Relaxed crystal structures

HeTi4Al4 (I4/mmm), relaxed in r2SCAN:
{"group": "I4/mmm", "cell": {"a": 5.608, "c": 8.613}, "sites": [["He", "2a", 0, 0, 0], ["Ti", "8h", 0.2532, 0.2532, 0], ["Al", "4e", 0, 0, 0.272], ["Al", "4d", 0, 0.5, 0.25]]}

HeTi2Ni2Al10 (I4/mmm), relaxed in r2SCAN:
{"group": "I4/mmm", "cell": {"a": 5.829, "c": 12.825}, "sites": [["He", "2a", 0, 0, 0], ["Ni", "4c", 0, 0.5, 0], ["Ti", "4d", 0, 0.5, 0.25], ["Al", "4e", 0, 0, 0.247], ["Al", "16m", 0.2577, 0.2577, 0.1037]]}

TiPd2Al7 (I4/mmm), relaxed in r2SCAN:
{"group": "I4/mmm", "cell": {"a": 4.123, "c": 19.395}, "sites": [["Ti", "2a", 0, 0, 0], ["Pd", "4e", 0, 0, 0.1703], ["Al", "2b", 0, 0, 0.5], ["Al", "8g", 0, 0.5, 0.099], ["Al", "4d", 0, 0.5, 0.25]]}

Ti2Pt3Al8 (P4/mmm), relaxed in r2SCAN:
{"group": "P4/mmm", "cell": {"a": 4.128, "c": 12.856}, "sites": [["Ti", "1a", 0, 0, 0], ["Ti", "1c", 0.5, 0.5, 0], ["Pt", "2g", 0, 0, 0.266], ["Pt", "1d", 0.5, 0.5, 0.5], ["Al", "4i", 0, 0.5, 0.1516], ["Al", "4i", 0, 0.5, 0.3835]]}

TiPtAl3 (I4/mmm), relaxed in r2SCAN:
{"group": "I4/mmm", "cell": {"a": 4.136, "c": 19.593}, "sites": [["Ti", "2a", 0, 0, 0], ["Ti", "2b", 0, 0, 0.5], ["Pt", "4e", 0, 0, 0.1737], ["Al", "8g", 0, 0.5, 0.099], ["Al", "4d", 0, 0.5, 0.25]]}
